Relaxed structures from a DFT study of the reaction GaCl2* → GaCl* + Cl* (decomposition of an adsorbed fragment; the group's Cl moves to a surface Si atom that is three or more bonds from its site, and its Ga atom bonds to a surface Si atom that is two bonds from its site) at the two atoms of one dimer (Si-GaCl2 and Si-Cl) on otherwise clean Si(001)-2×1

They can include metastable forms and reference structures, such as a clean host or a free molecule. Learned potentials proposed many of the starting structures, and made any amorphous part.

A slab (Cl3GaH32Si112), relaxed in r2SCAN+rVV10 with the first 64 atoms held:
148
Lattice="15.3748 0 0 0 15.3748 0 0 0 25" pbc="T T F"
H 1.922 0.789 6
H 5.766 0.789 6
H 9.609 0.789 6
H 13.453 0.789 6
H 1.922 3.055 6
H 5.766 3.055 6
H 9.609 3.055 6
H 13.453 3.055 6
H 1.922 4.633 6
H 5.766 4.633 6
H 9.609 4.633 6
H 13.453 4.633 6
H 1.922 6.899 6
H 5.766 6.899 6
H 9.609 6.899 6
H 13.453 6.899 6
H 1.922 8.476 6
H 5.766 8.476 6
H 9.609 8.476 6
H 13.453 8.476 6
H 1.922 10.742 6
H 5.766 10.742 6
H 9.609 10.742 6
H 13.453 10.742 6
H 1.922 12.32 6
H 5.766 12.32 6
H 9.609 12.32 6
H 13.453 12.32 6
H 1.922 14.586 6
H 5.766 14.586 6
H 9.609 14.586 6
H 13.453 14.586 6
Si 1.922 1.922 6.968
Si 5.766 1.922 6.968
Si 9.609 1.922 6.968
Si 13.453 1.922 6.968
Si 1.922 5.766 6.968
Si 5.766 5.766 6.968
Si 9.609 5.766 6.968
Si 13.453 5.766 6.968
Si 1.922 9.609 6.968
Si 5.766 9.609 6.968
Si 9.609 9.609 6.968
Si 13.453 9.609 6.968
Si 1.922 13.453 6.968
Si 5.766 13.453 6.968
Si 9.609 13.453 6.968
Si 13.453 13.453 6.968
Si 0 1.922 8.327
Si 3.844 1.922 8.327
Si 7.687 1.922 8.327
Si 11.531 1.922 8.327
Si 0 5.766 8.327
Si 3.844 5.766 8.327
Si 7.687 5.766 8.327
Si 11.531 5.766 8.327
Si 0 9.609 8.327
Si 3.844 9.609 8.327
Si 7.687 9.609 8.327
Si 11.531 9.609 8.327
Si 0 13.453 8.327
Si 3.844 13.453 8.327
Si 7.687 13.453 8.327
Si 11.531 13.453 8.327
Si 3.86 0 9.686
Si 7.623 0 9.682
Si 11.547 0 9.689
Si 15.311 0 9.683
Si 3.899 3.841 9.679
Si 7.673 3.843 9.686
Si 11.592 3.845 9.69
Si 15.353 3.843 9.685
Si 3.854 7.687 9.683
Si 7.629 7.688 9.676
Si 11.563 7.687 9.679
Si 15.313 7.688 9.682
Si 3.9 11.533 9.679
Si 7.674 11.532 9.686
Si 11.595 11.53 9.688
Si 15.356 11.532 9.686
Si 9.576 0.001 10.944
Si 1.946 3.841 10.94
Si 1.889 7.686 10.944
Si 9.591 7.687 10.92
Si 1.949 11.529 10.942
Si 1.891 15.373 10.941
Si 9.636 3.847 10.955
Si 9.639 11.533 10.952
Si 5.738 -0.001 11.143
Si 13.426 0 11.146
Si 5.788 3.833 11.129
Si 5.74 7.687 11.127
Si 13.434 7.687 11.148
Si 5.789 11.541 11.129
Si 13.483 11.528 11.15
Si 13.481 3.847 11.15
Si 9.654 9.597 12.25
Si 1.924 1.92 12.267
Si 9.608 1.92 12.279
Si 1.919 5.76 12.266
Si 9.642 5.783 12.258
Si 1.923 9.61 12.269
Si 1.925 13.452 12.267
Si 9.61 13.457 12.281
Si 5.737 5.759 12.521
Si 5.741 9.615 12.521
Si 5.763 1.921 12.553
Si 13.459 1.922 12.557
Si 13.46 5.768 12.564
Si 13.464 9.607 12.563
Si 5.765 13.453 12.553
Si 13.46 13.453 12.557
Si 7.778 5.786 13.733
Si 7.79 9.585 13.721
Si 0.114 1.816 13.807
Si 7.789 1.801 13.816
Si 3.736 2.032 13.806
Si 11.43 2.022 13.812
Si 3.727 5.657 13.789
Si 11.415 5.705 13.798
Si 0.118 5.88 13.817
Si 0.121 9.491 13.82
Si 3.733 9.717 13.796
Si 11.42 9.676 13.796
Si 3.737 13.344 13.805
Si 11.432 13.355 13.812
Si 0.116 13.555 13.808
Si 7.79 13.569 13.817
Si 2.858 0 14.543
Si 1.002 3.848 14.538
Si 8.72 3.806 14.538
Si 1.004 11.523 14.541
Si 8.724 11.565 14.539
Si 10.536 0.001 14.555
Si 2.896 7.686 14.578
Si 8.467 7.681 14.945
Si 10.881 7.693 14.963
Si 10.929 3.862 15.236
Si 10.933 11.515 15.238
Si 3.227 3.851 15.263
Si 0.649 7.684 15.297
Si 3.23 11.527 15.266
Si 0.634 15.373 15.263
Si 8.307 15.373 15.281
Cl 5.109 7.501 16.907
Cl 11.578 7.694 16.914
Ga 7.251 7.912 16.951
Cl 7.846 8.686 18.836

A slab (Cl3GaH32Si112), relaxed in r2SCAN+rVV10 with the first 64 atoms held:
148
Lattice="15.3748 0 0 0 15.3748 0 0 0 25" pbc="T T F"
H 1.922 0.789 6
H 5.766 0.789 6
H 9.609 0.789 6
H 13.453 0.789 6
H 1.922 3.055 6
H 5.766 3.055 6
H 9.609 3.055 6
H 13.453 3.055 6
H 1.922 4.633 6
H 5.766 4.633 6
H 9.609 4.633 6
H 13.453 4.633 6
H 1.922 6.899 6
H 5.766 6.899 6
H 9.609 6.899 6
H 13.453 6.899 6
H 1.922 8.476 6
H 5.766 8.476 6
H 9.609 8.476 6
H 13.453 8.476 6
H 1.922 10.742 6
H 5.766 10.742 6
H 9.609 10.742 6
H 13.453 10.742 6
H 1.922 12.32 6
H 5.766 12.32 6
H 9.609 12.32 6
H 13.453 12.32 6
H 1.922 14.586 6
H 5.766 14.586 6
H 9.609 14.586 6
H 13.453 14.586 6
Si 1.922 1.922 6.968
Si 5.766 1.922 6.968
Si 9.609 1.922 6.968
Si 13.453 1.922 6.968
Si 1.922 5.766 6.968
Si 5.766 5.766 6.968
Si 9.609 5.766 6.968
Si 13.453 5.766 6.968
Si 1.922 9.609 6.968
Si 5.766 9.609 6.968
Si 9.609 9.609 6.968
Si 13.453 9.609 6.968
Si 1.922 13.453 6.968
Si 5.766 13.453 6.968
Si 9.609 13.453 6.968
Si 13.453 13.453 6.968
Si 0 1.922 8.327
Si 3.844 1.922 8.327
Si 7.687 1.922 8.327
Si 11.531 1.922 8.327
Si 0 5.766 8.327
Si 3.844 5.766 8.327
Si 7.687 5.766 8.327
Si 11.531 5.766 8.327
Si 0 9.609 8.327
Si 3.844 9.609 8.327
Si 7.687 9.609 8.327
Si 11.531 9.609 8.327
Si 0 13.453 8.327
Si 3.844 13.453 8.327
Si 7.687 13.453 8.327
Si 11.531 13.453 8.327
Si 15.306 -0.001 9.685
Si 3.899 3.842 9.68
Si 7.669 3.845 9.687
Si 11.582 3.847 9.694
Si 15.35 3.844 9.687
Si 3.856 7.685 9.679
Si 7.635 7.687 9.677
Si 11.572 7.681 9.671
Si 15.315 7.686 9.682
Si 3.9 11.535 9.674
Si 7.675 11.534 9.683
Si 11.603 11.535 9.678
Si 15.359 11.533 9.684
Si 3.863 15.373 9.692
Si 7.628 15.372 9.69
Si 11.537 15.373 9.696
Si 1.888 -0.001 10.941
Si 1.946 3.844 10.941
Si 1.893 7.689 10.944
Si 9.607 7.682 10.911
Si 1.952 11.535 10.94
Si 9.649 11.554 10.932
Si 9.624 3.852 10.967
Si 9.571 15.361 10.971
Si 5.786 3.829 11.133
Si 5.739 7.683 11.121
Si 13.435 7.688 11.145
Si 13.486 11.534 11.143
Si 5.784 11.55 11.121
Si 13.419 15.37 11.149
Si 13.473 3.844 11.15
Si 5.743 15.365 11.154
Si 9.708 9.608 12.191
Si 1.919 1.922 12.266
Si 9.603 1.923 12.286
Si 1.916 5.766 12.27
Si 9.629 5.794 12.275
Si 1.93 9.614 12.268
Si 9.597 13.442 12.315
Si 1.921 13.454 12.272
Si 5.728 5.758 12.524
Si 5.738 9.618 12.495
Si 13.46 9.613 12.548
Si 5.763 1.916 12.559
Si 13.447 1.919 12.557
Si 13.449 5.767 12.559
Si 5.776 13.442 12.574
Si 13.441 13.449 12.561
Si 7.841 9.622 13.581
Si 0.105 1.814 13.804
Si 7.785 1.782 13.827
Si 3.731 2.027 13.804
Si 11.418 2.005 13.814
Si 3.725 5.653 13.808
Si 11.409 5.701 13.809
Si 7.756 5.769 13.762
Si 0.106 5.876 13.811
Si 0.115 9.504 13.802
Si 3.742 9.723 13.804
Si 11.428 9.722 13.786
Si 3.738 13.34 13.808
Si 11.425 13.308 13.837
Si 7.803 13.488 13.849
Si 0.103 13.556 13.806
Si 0.99 3.844 14.54
Si 2.867 7.692 14.548
Si 0.998 11.531 14.543
Si 10.54 15.338 14.548
Si 2.852 15.369 14.539
Si 8.714 3.788 14.561
Si 8.498 7.726 14.83
Si 8.603 11.477 14.818
Si 10.911 7.725 14.93
Si 10.924 3.851 15.238
Si 3.215 3.839 15.271
Si 0.638 7.693 15.268
Si 3.224 11.53 15.274
Si 10.956 11.494 15.319
Si 8.319 15.338 15.26
Si 0.629 15.373 15.26
Ga 7.206 8.646 16.57
Cl 7.542 10.983 16.816
Cl 11.544 7.734 16.907
Cl 5.289 8.366 17.462

A slab (Cl3GaH32Si112), relaxed in r2SCAN+rVV10 with the first 64 atoms held:
148
Lattice="15.3748 0 0 0 15.3748 0 0 0 25" pbc="T T F"
H 1.922 0.789 6
H 5.766 0.789 6
H 9.609 0.789 6
H 13.453 0.789 6
H 1.922 3.055 6
H 5.766 3.055 6
H 9.609 3.055 6
H 13.453 3.055 6
H 1.922 4.633 6
H 5.766 4.633 6
H 9.609 4.633 6
H 13.453 4.633 6
H 1.922 6.899 6
H 5.766 6.899 6
H 9.609 6.899 6
H 13.453 6.899 6
H 1.922 8.476 6
H 5.766 8.476 6
H 9.609 8.476 6
H 13.453 8.476 6
H 1.922 10.742 6
H 5.766 10.742 6
H 9.609 10.742 6
H 13.453 10.742 6
H 1.922 12.32 6
H 5.766 12.32 6
H 9.609 12.32 6
H 13.453 12.32 6
H 1.922 14.586 6
H 5.766 14.586 6
H 9.609 14.586 6
H 13.453 14.586 6
Si 1.922 1.922 6.968
Si 5.766 1.922 6.968
Si 9.609 1.922 6.968
Si 13.453 1.922 6.968
Si 1.922 5.766 6.968
Si 5.766 5.766 6.968
Si 9.609 5.766 6.968
Si 13.453 5.766 6.968
Si 1.922 9.609 6.968
Si 5.766 9.609 6.968
Si 9.609 9.609 6.968
Si 13.453 9.609 6.968
Si 1.922 13.453 6.968
Si 5.766 13.453 6.968
Si 9.609 13.453 6.968
Si 13.453 13.453 6.968
Si 0 1.922 8.327
Si 3.844 1.922 8.327
Si 7.687 1.922 8.327
Si 11.531 1.922 8.327
Si 0 5.766 8.327
Si 3.844 5.766 8.327
Si 7.687 5.766 8.327
Si 11.531 5.766 8.327
Si 0 9.609 8.327
Si 3.844 9.609 8.327
Si 7.687 9.609 8.327
Si 11.531 9.609 8.327
Si 0 13.453 8.327
Si 3.844 13.453 8.327
Si 7.687 13.453 8.327
Si 11.531 13.453 8.327
Si 3.86 0 9.687
Si 7.623 0 9.683
Si 11.548 0 9.687
Si 15.312 0 9.683
Si 3.899 3.841 9.679
Si 7.672 3.843 9.686
Si 11.592 3.845 9.689
Si 15.355 3.842 9.685
Si 3.854 7.687 9.683
Si 7.627 7.687 9.676
Si 11.562 7.687 9.68
Si 15.314 7.688 9.682
Si 3.901 11.533 9.679
Si 7.673 11.532 9.686
Si 11.593 11.53 9.689
Si 15.357 11.532 9.685
Si 1.892 0 10.944
Si 9.576 0 10.942
Si 1.947 3.843 10.941
Si 1.89 7.687 10.945
Si 9.59 7.687 10.92
Si 1.949 11.53 10.942
Si 9.635 3.845 10.954
Si 9.637 11.532 10.953
Si 5.738 0 11.145
Si 13.426 -0.001 11.144
Si 5.788 3.833 11.13
Si 13.482 3.848 11.148
Si 5.739 7.687 11.128
Si 13.433 7.687 11.148
Si 5.789 11.542 11.13
Si 13.484 11.527 11.149
Si 1.92 1.922 12.269
Si 9.615 1.917 12.277
Si 1.917 5.761 12.268
Si 9.643 5.781 12.257
Si 1.921 9.611 12.271
Si 9.649 9.595 12.252
Si 1.922 13.452 12.269
Si 9.617 13.458 12.28
Si 5.737 5.759 12.523
Si 5.739 9.616 12.523
Si 5.765 1.921 12.556
Si 13.459 1.921 12.553
Si 13.461 5.767 12.562
Si 13.463 9.607 12.563
Si 5.766 13.454 12.555
Si 13.461 13.452 12.553
Si 7.779 5.788 13.732
Si 7.786 9.588 13.725
Si 0.11 1.817 13.81
Si 7.796 1.799 13.812
Si 3.735 2.034 13.806
Si 11.432 2.018 13.811
Si 3.726 5.657 13.792
Si 11.417 5.704 13.797
Si 0.116 5.879 13.819
Si 0.118 9.49 13.821
Si 3.731 9.719 13.797
Si 11.418 9.674 13.795
Si 3.737 13.343 13.806
Si 11.435 13.356 13.814
Si 0.113 13.553 13.81
Si 7.795 13.576 13.815
Si 2.85 0.001 14.534
Si 1 3.847 14.539
Si 8.726 3.807 14.533
Si 1.001 11.523 14.543
Si 8.728 11.569 14.534
Si 10.539 -0.001 14.557
Si 2.894 7.687 14.578
Si 8.467 7.686 14.947
Si 10.881 7.69 14.962
Si 10.934 3.859 15.233
Si 10.935 11.514 15.234
Si 8.312 0.001 15.285
Si 3.225 3.85 15.267
Si 0.648 7.684 15.298
Si 3.227 11.527 15.269
Si 0.627 15.373 15.265
Cl 5.11 7.572 16.904
Cl 11.579 7.691 16.913
Ga 7.279 7.785 16.985
Cl 7.933 8.155 18.969

A slab (Cl3GaH34Si112), relaxed in r2SCAN+rVV10 with the first 64 atoms held:
150
Lattice="15.3748 0 0 0 15.3748 0 0 0 25" pbc="T T F"
H 1.922 0.789 6
H 5.766 0.789 6
H 9.609 0.789 6
H 13.453 0.789 6
H 1.922 3.055 6
H 5.766 3.055 6
H 9.609 3.055 6
H 13.453 3.055 6
H 1.922 4.633 6
H 5.766 4.633 6
H 9.609 4.633 6
H 13.453 4.633 6
H 1.922 6.899 6
H 5.766 6.899 6
H 9.609 6.899 6
H 13.453 6.899 6
H 1.922 8.476 6
H 5.766 8.476 6
H 9.609 8.476 6
H 13.453 8.476 6
H 1.922 10.742 6
H 5.766 10.742 6
H 9.609 10.742 6
H 13.453 10.742 6
H 1.922 12.32 6
H 5.766 12.32 6
H 9.609 12.32 6
H 13.453 12.32 6
H 1.922 14.586 6
H 5.766 14.586 6
H 9.609 14.586 6
H 13.453 14.586 6
Si 1.922 1.922 6.968
Si 5.766 1.922 6.968
Si 9.609 1.922 6.968
Si 13.453 1.922 6.968
Si 1.922 5.766 6.968
Si 5.766 5.766 6.968
Si 9.609 5.766 6.968
Si 13.453 5.766 6.968
Si 1.922 9.609 6.968
Si 5.766 9.609 6.968
Si 9.609 9.609 6.968
Si 13.453 9.609 6.968
Si 1.922 13.453 6.968
Si 5.766 13.453 6.968
Si 9.609 13.453 6.968
Si 13.453 13.453 6.968
Si 0 1.922 8.327
Si 3.844 1.922 8.327
Si 7.687 1.922 8.327
Si 11.531 1.922 8.327
Si 0 5.766 8.327
Si 3.844 5.766 8.327
Si 7.687 5.766 8.327
Si 11.531 5.766 8.327
Si 0 9.609 8.327
Si 3.844 9.609 8.327
Si 7.687 9.609 8.327
Si 11.531 9.609 8.327
Si 0 13.453 8.327
Si 3.844 13.453 8.327
Si 7.687 13.453 8.327
Si 11.531 13.453 8.327
Si 3.866 0.002 9.694
Si 7.632 0.004 9.694
Si 11.536 0.005 9.701
Si 15.311 -0.001 9.683
Si 3.893 3.838 9.678
Si 7.662 3.84 9.675
Si 11.596 3.833 9.67
Si 15.363 3.84 9.684
Si 3.871 7.692 9.672
Si 7.636 7.689 9.676
Si 11.57 7.699 9.668
Si 15.325 7.691 9.672
Si 3.897 11.528 9.691
Si 7.669 11.53 9.692
Si 11.568 11.526 9.699
Si 15.348 11.532 9.692
Si 1.889 0 10.943
Si 9.639 3.822 10.911
Si 1.906 7.689 10.923
Si 9.607 7.712 10.91
Si 9.572 0.02 10.987
Si 1.946 3.847 10.957
Si 1.938 11.528 10.956
Si 9.615 11.511 10.987
Si 5.778 3.825 11.121
Si 13.481 3.831 11.124
Si 5.746 7.697 11.123
Si 13.446 7.7 11.125
Si 5.792 11.53 11.147
Si 13.463 11.535 11.148
Si 13.425 15.369 11.146
Si 5.749 0.009 11.16
Si 9.684 5.768 12.149
Si 1.921 1.918 12.279
Si 9.555 1.958 12.314
Si 1.964 5.783 12.258
Si 1.94 9.594 12.259
Si 9.596 9.573 12.319
Si 1.922 13.457 12.279
Si 9.599 13.453 12.296
Si 5.748 5.758 12.482
Si 13.477 5.764 12.5
Si 5.779 1.933 12.581
Si 13.464 1.919 12.55
Si 5.754 9.605 12.556
Si 13.423 9.611 12.554
Si 5.766 13.452 12.558
Si 13.447 13.453 12.57
Si 7.85 5.76 13.543
Si 11.443 5.761 13.701
Si 0.111 1.803 13.825
Si 3.741 2.028 13.811
Si 11.42 1.971 13.782
Si 3.748 5.705 13.782
Si 0.12 5.805 13.754
Si 0.099 9.568 13.764
Si 3.719 9.676 13.783
Si 11.392 9.658 13.824
Si 11.416 13.344 13.831
Si 3.741 13.356 13.812
Si 7.784 13.548 13.829
Si 0.108 13.57 13.821
Si 7.789 1.91 13.893
Si 7.754 9.515 13.865
Si 1.048 3.813 14.537
Si 1.039 11.56 14.539
Si 2.86 0.005 14.561
Si 8.694 11.531 14.584
Si 10.489 15.356 14.564
Si 3.199 7.689 14.939
Si 10.82 7.655 14.933
Si 10.781 3.902 14.976
Si 8.378 3.97 14.982
Si 8.409 7.522 15.009
Si 0.788 7.686 15.01
Si 3.26 3.869 15.234
Si 3.251 11.514 15.234
Si 8.28 0.013 15.252
Si 10.912 11.506 15.251
Si 0.631 15.372 15.286
H 11.351 3.924 16.353
H 0.256 7.675 16.4
Ga 7.81 5.734 16.622
Cl 11.601 7.552 16.865
Cl 3.981 7.694 16.862
Cl 6.687 5.697 18.443

A slab (Cl3GaH32Si112), relaxed in r2SCAN+rVV10 with the first 64 atoms held:
148
Lattice="15.3748 0 0 0 15.3748 0 0 0 25" pbc="T T F"
H 1.922 0.789 6
H 5.766 0.789 6
H 9.609 0.789 6
H 13.453 0.789 6
H 1.922 3.055 6
H 5.766 3.055 6
H 9.609 3.055 6
H 13.453 3.055 6
H 1.922 4.633 6
H 5.766 4.633 6
H 9.609 4.633 6
H 13.453 4.633 6
H 1.922 6.899 6
H 5.766 6.899 6
H 9.609 6.899 6
H 13.453 6.899 6
H 1.922 8.476 6
H 5.766 8.476 6
H 9.609 8.476 6
H 13.453 8.476 6
H 1.922 10.742 6
H 5.766 10.742 6
H 9.609 10.742 6
H 13.453 10.742 6
H 1.922 12.32 6
H 5.766 12.32 6
H 9.609 12.32 6
H 13.453 12.32 6
H 1.922 14.586 6
H 5.766 14.586 6
H 9.609 14.586 6
H 13.453 14.586 6
Si 1.922 1.922 6.968
Si 5.766 1.922 6.968
Si 9.609 1.922 6.968
Si 13.453 1.922 6.968
Si 1.922 5.766 6.968
Si 5.766 5.766 6.968
Si 9.609 5.766 6.968
Si 13.453 5.766 6.968
Si 1.922 9.609 6.968
Si 5.766 9.609 6.968
Si 9.609 9.609 6.968
Si 13.453 9.609 6.968
Si 1.922 13.453 6.968
Si 5.766 13.453 6.968
Si 9.609 13.453 6.968
Si 13.453 13.453 6.968
Si 0 1.922 8.327
Si 3.844 1.922 8.327
Si 7.687 1.922 8.327
Si 11.531 1.922 8.327
Si 0 5.766 8.327
Si 3.844 5.766 8.327
Si 7.687 5.766 8.327
Si 11.531 5.766 8.327
Si 0 9.609 8.327
Si 3.844 9.609 8.327
Si 7.687 9.609 8.327
Si 11.531 9.609 8.327
Si 0 13.453 8.327
Si 3.844 13.453 8.327
Si 7.687 13.453 8.327
Si 11.531 13.453 8.327
Si 3.868 0.002 9.693
Si 7.631 0.004 9.693
Si 11.534 0.005 9.701
Si 15.312 -0.001 9.681
Si 3.896 3.838 9.678
Si 7.669 3.839 9.678
Si 11.596 3.833 9.67
Si 15.366 3.841 9.683
Si 3.864 7.693 9.675
Si 7.632 7.689 9.674
Si 11.567 7.698 9.668
Si 15.326 7.691 9.673
Si 3.898 11.528 9.691
Si 7.667 11.53 9.69
Si 11.567 11.525 9.698
Si 15.349 11.531 9.691
Si 1.892 -0.001 10.939
Si 9.644 3.818 10.922
Si 1.901 7.69 10.935
Si 9.603 7.713 10.909
Si 9.57 0.022 10.987
Si 1.95 3.848 10.956
Si 1.939 11.528 10.956
Si 9.612 11.511 10.985
Si 5.782 3.823 11.12
Si 13.482 3.831 11.122
Si 5.741 7.7 11.122
Si 13.444 7.701 11.122
Si 5.793 11.532 11.147
Si 13.463 11.535 11.145
Si 13.426 15.369 11.142
Si 5.749 0.008 11.161
Si 9.683 5.77 12.152
Si 1.924 1.917 12.273
Si 9.558 1.955 12.33
Si 1.967 5.781 12.268
Si 1.941 9.597 12.271
Si 9.592 9.573 12.317
Si 1.919 13.458 12.275
Si 9.596 13.453 12.29
Si 13.473 1.919 12.545
Si 5.748 5.759 12.477
Si 13.475 5.765 12.494
Si 13.415 9.611 12.55
Si 5.781 1.93 12.582
Si 5.754 9.609 12.556
Si 5.766 13.453 12.56
Si 13.447 13.454 12.564
Si 7.845 5.767 13.542
Si 11.449 5.771 13.701
Si 0.117 1.802 13.818
Si 3.741 2.026 13.807
Si 11.442 1.965 13.791
Si 3.756 5.7 13.784
Si 0.107 5.801 13.761
Si 0.081 9.573 13.771
Si 3.724 9.682 13.789
Si 11.388 9.661 13.822
Si 11.414 13.345 13.819
Si 3.736 13.351 13.809
Si 0.105 13.569 13.815
Si 7.787 13.556 13.829
Si 7.787 1.903 13.901
Si 7.754 9.519 13.864
Si 1.045 3.813 14.538
Si 1.03 11.559 14.541
Si 2.854 0.003 14.552
Si 8.695 11.537 14.58
Si 10.5 15.358 14.566
Si 10.757 3.901 14.916
Si 3.219 7.689 14.935
Si 10.818 7.66 14.938
Si 8.369 3.971 14.978
Si 8.409 7.524 15.009
Si 0.814 7.687 14.953
Si 3.26 3.865 15.234
Si 3.244 11.516 15.241
Si 10.913 11.512 15.246
Si 8.289 0.012 15.263
Si 0.627 15.371 15.282
Ga 7.817 5.737 16.623
Cl 11.596 7.566 16.87
Cl 4.002 7.693 16.857
Cl 6.705 5.696 18.451

A slab (Cl3GaH32Si112), relaxed in r2SCAN+rVV10 with the first 64 atoms held:
148
Lattice="15.3748 0 0 0 15.3748 0 0 0 25" pbc="T T F"
H 1.922 0.789 6
H 5.766 0.789 6
H 9.609 0.789 6
H 13.453 0.789 6
H 1.922 3.055 6
H 5.766 3.055 6
H 9.609 3.055 6
H 13.453 3.055 6
H 1.922 4.633 6
H 5.766 4.633 6
H 9.609 4.633 6
H 13.453 4.633 6
H 1.922 6.899 6
H 5.766 6.899 6
H 9.609 6.899 6
H 13.453 6.899 6
H 1.922 8.476 6
H 5.766 8.476 6
H 9.609 8.476 6
H 13.453 8.476 6
H 1.922 10.742 6
H 5.766 10.742 6
H 9.609 10.742 6
H 13.453 10.742 6
H 1.922 12.32 6
H 5.766 12.32 6
H 9.609 12.32 6
H 13.453 12.32 6
H 1.922 14.586 6
H 5.766 14.586 6
H 9.609 14.586 6
H 13.453 14.586 6
Si 1.922 1.922 6.968
Si 5.766 1.922 6.968
Si 9.609 1.922 6.968
Si 13.453 1.922 6.968
Si 1.922 5.766 6.968
Si 5.766 5.766 6.968
Si 9.609 5.766 6.968
Si 13.453 5.766 6.968
Si 1.922 9.609 6.968
Si 5.766 9.609 6.968
Si 9.609 9.609 6.968
Si 13.453 9.609 6.968
Si 1.922 13.453 6.968
Si 5.766 13.453 6.968
Si 9.609 13.453 6.968
Si 13.453 13.453 6.968
Si 0 1.922 8.327
Si 3.844 1.922 8.327
Si 7.687 1.922 8.327
Si 11.531 1.922 8.327
Si 0 5.766 8.327
Si 3.844 5.766 8.327
Si 7.687 5.766 8.327
Si 11.531 5.766 8.327
Si 0 9.609 8.327
Si 3.844 9.609 8.327
Si 7.687 9.609 8.327
Si 11.531 9.609 8.327
Si 0 13.453 8.327
Si 3.844 13.453 8.327
Si 7.687 13.453 8.327
Si 11.531 13.453 8.327
Si 3.874 0.001 9.696
Si 7.648 0.001 9.7
Si 11.552 0.006 9.691
Si 15.319 0 9.677
Si 3.885 3.839 9.669
Si 7.654 3.845 9.673
Si 11.589 3.834 9.679
Si 15.35 3.84 9.687
Si 3.871 7.694 9.684
Si 7.644 7.688 9.686
Si 11.579 7.694 9.665
Si 15.337 7.689 9.671
Si 3.895 11.529 9.682
Si 7.65 11.528 9.685
Si 11.558 11.527 9.703
Si 15.344 11.533 9.691
Si 1.943 3.84 10.943
Si 9.62 3.825 10.918
Si 1.906 7.684 10.943
Si 9.625 7.702 10.917
Si 1.942 11.527 10.944
Si 1.895 15.371 10.939
Si 9.602 0.018 10.983
Si 9.589 11.515 10.978
Si 13.438 0.003 11.134
Si 5.764 3.836 11.111
Si 13.471 3.832 11.145
Si 5.749 7.706 11.14
Si 13.457 7.691 11.113
Si 5.775 11.525 11.145
Si 13.457 11.54 11.149
Si 5.762 0 11.164
Si 9.696 5.764 12.177
Si 1.906 1.916 12.267
Si 9.596 1.955 12.313
Si 1.941 5.761 12.27
Si 1.921 9.604 12.272
Si 9.556 9.578 12.301
Si 1.917 13.451 12.269
Si 9.6 13.451 12.294
Si 5.738 5.759 12.493
Si 13.5 5.776 12.516
Si 13.476 9.603 12.53
Si 5.744 1.942 12.558
Si 13.436 1.91 12.561
Si 5.768 9.615 12.579
Si 5.761 13.442 12.563
Si 13.447 13.466 12.558
Si 7.842 5.772 13.558
Si 11.469 5.767 13.724
Si 0.091 1.802 13.804
Si 11.396 1.871 13.811
Si 3.716 2.033 13.804
Si 3.749 5.654 13.812
Si 0.125 5.877 13.798
Si 0.111 9.488 13.812
Si 11.435 9.576 13.75
Si 3.731 9.716 13.81
Si 3.729 13.339 13.807
Si 7.786 13.35 13.827
Si 0.102 13.562 13.805
Si 11.421 13.573 13.825
Si 7.75 2.018 13.853
Si 7.785 9.649 13.874
Si 0.978 3.834 14.523
Si 0.978 11.528 14.538
Si 2.851 15.372 14.54
Si 8.687 -0.001 14.575
Si 2.866 7.682 14.553
Si 10.507 11.558 14.555
Si 10.846 3.863 14.948
Si 10.789 7.656 14.946
Si 8.44 3.985 15.007
Si 8.397 7.61 14.954
Si 10.904 0.031 15.244
Si 3.192 3.843 15.258
Si 0.635 7.677 15.279
Si 3.199 11.529 15.266
Si 8.3 11.521 15.259
Si 0.627 15.371 15.268
Ga 7.615 5.82 16.42
Cl 11.626 3.882 16.873
Cl 11.563 7.696 16.871
Cl 5.573 5.902 17.155
